Relaxed surfaces of FeAgSe2 (Pna21)

Miller indices refer to the conventional cell with roughly a = 6.9 Å, b = 8.2 Å, c = 6.8 Å. A slab's termination, or an adsorbate's site, needn't be the most stable one. Unless it was free, the lattice is the bulk crystal's, which may come from another functional.

A (100) slab with CO added as an adsorbate (8 Ag, 1 C, 8 Fe, 1 O and 16 Se atoms), relaxed in r2SCAN with the first 24 atoms held:
34
Lattice="6.7771 0 0 0 8.2068 0 0 0 26.2057" pbc="T T F"
Se 6.268 5.337 5.718
Se 5.768 0.906 6.261
Ag 4.007 5.095 6.838
Se 2.411 7.232 6.99
Fe 6.776 7.128 7.105
Ag 6.659 3.243 7.153
Fe 3.752 0.904 7.381
Se 2.595 2.947 7.39
Se 6.052 7.046 9.415
Ag 3.432 7.198 9.515
Fe 3.387 3.081 9.619
Se 5.753 3.203 9.689
Se 2.364 5.004 10.552
Fe 6.775 5.126 10.622
Ag 0.044 1.009 10.726
Se 2.663 1.161 10.826
Se 6.052 5.264 12.879
Ag 3.432 5.113 12.98
Fe 3.387 1.022 13.083
Se 5.753 0.9 13.153
Se 2.364 7.307 14.017
Fe 6.775 7.185 14.087
Ag 0.044 3.094 14.191
Se 2.663 2.943 14.291
Se 5.944 7.089 16.314
Ag 3.248 7.44 16.53
Fe 3.39 3.067 16.585
Se 5.787 3.177 16.66
Ag 0.631 1.007 16.787
Fe 0.097 5.157 17.275
Se 2.402 5.063 17.425
Se 2.855 1.304 18.001
C 6.358 5.311 19.215
O 6.079 5.37 20.308

A (100) slab (8 Ag, 8 Fe and 16 Se atoms), relaxed in r2SCAN with the first 24 atoms held:
32
Lattice="6.7771 0 0 0 8.2068 0 0 0 26.2057" pbc="T T F"
Se 6.268 5.337 5.718
Se 5.768 0.906 6.261
Ag 4.007 5.095 6.838
Se 2.411 7.232 6.99
Fe 6.776 7.128 7.105
Ag 6.659 3.243 7.153
Fe 3.752 0.904 7.381
Se 2.595 2.947 7.39
Se 6.052 7.046 9.415
Ag 3.432 7.198 9.515
Fe 3.387 3.081 9.619
Se 5.753 3.203 9.689
Se 2.364 5.004 10.552
Fe 6.775 5.126 10.622
Ag 0.044 1.009 10.726
Se 2.663 1.161 10.826
Se 6.052 5.264 12.879
Ag 3.432 5.113 12.98
Fe 3.387 1.022 13.083
Se 5.753 0.9 13.153
Se 2.364 7.307 14.017
Fe 6.775 7.185 14.087
Ag 0.044 3.094 14.191
Se 2.663 2.943 14.291
Fe 0.373 5.005 16.321
Se 5.988 7.048 16.318
Ag 3.27 7.356 16.55
Fe 3.39 3.032 16.6
Se 5.801 3.129 16.714
Ag 0.622 0.996 16.871
Se 2.384 5.018 17.448
Se 2.881 1.245 17.992

A (100) slab (8 Ag, 8 Fe and 16 Se atoms), relaxed in HSE06+D4 with the first 24 atoms held:
32
Lattice="6.7771 0 0 0 8.2068 0 0 0 26.2057" pbc="T T F"
Se 6.268 5.337 5.718
Se 5.768 0.906 6.261
Ag 4.007 5.095 6.838
Se 2.411 7.232 6.99
Fe 6.776 7.128 7.105
Ag 6.659 3.243 7.153
Fe 3.752 0.904 7.381
Se 2.595 2.947 7.39
Se 6.052 7.046 9.415
Ag 3.432 7.198 9.515
Fe 3.387 3.081 9.619
Se 5.753 3.203 9.689
Se 2.364 5.004 10.552
Fe 6.775 5.126 10.622
Ag 0.044 1.009 10.726
Se 2.663 1.161 10.826
Se 6.052 5.264 12.879
Ag 3.432 5.113 12.98
Fe 3.387 1.022 13.083
Se 5.753 0.9 13.153
Se 2.364 7.307 14.017
Fe 6.775 7.185 14.087
Ag 0.044 3.094 14.191
Se 2.663 2.943 14.291
Se 6.023 6.999 16.323
Fe 0.424 4.956 16.378
Ag 3.323 7.273 16.507
Fe 3.422 2.963 16.591
Se 5.854 3.076 16.703
Ag 0.661 0.941 16.872
Se 2.439 4.959 17.488
Se 2.946 1.166 17.962

A (100) slab with CO added as an adsorbate (8 Ag, 1 C, 8 Fe, 1 O and 16 Se atoms), relaxed in HSE06+D4 with the first 24 atoms held:
34
Lattice="6.7771 0 0 0 8.2068 0 0 0 26.2057" pbc="T T F"
Se 6.268 5.337 5.718
Se 5.768 0.906 6.261
Ag 4.007 5.095 6.838
Se 2.411 7.232 6.99
Fe 6.776 7.128 7.105
Ag 6.659 3.243 7.153
Fe 3.752 0.904 7.381
Se 2.595 2.947 7.39
Se 6.052 7.046 9.415
Ag 3.432 7.198 9.515
Fe 3.387 3.081 9.619
Se 5.753 3.203 9.689
Se 2.364 5.004 10.552
Fe 6.775 5.126 10.622
Ag 0.044 1.009 10.726
Se 2.663 1.161 10.826
Se 6.052 5.264 12.879
Ag 3.432 5.113 12.98
Fe 3.387 1.022 13.083
Se 5.753 0.9 13.153
Se 2.364 7.307 14.017
Fe 6.775 7.185 14.087
Ag 0.044 3.094 14.191
Se 2.663 2.943 14.291
Se 5.93 7.108 16.31
Ag 3.248 7.482 16.503
Fe 3.347 3.007 16.599
Se 5.773 3.131 16.648
Ag 0.604 1.01 16.859
Fe 0.131 5.122 17.11
Se 2.416 5.07 17.402
Se 2.831 1.283 18.061
C 6.302 5.209 19.136
O 5.974 5.191 20.206
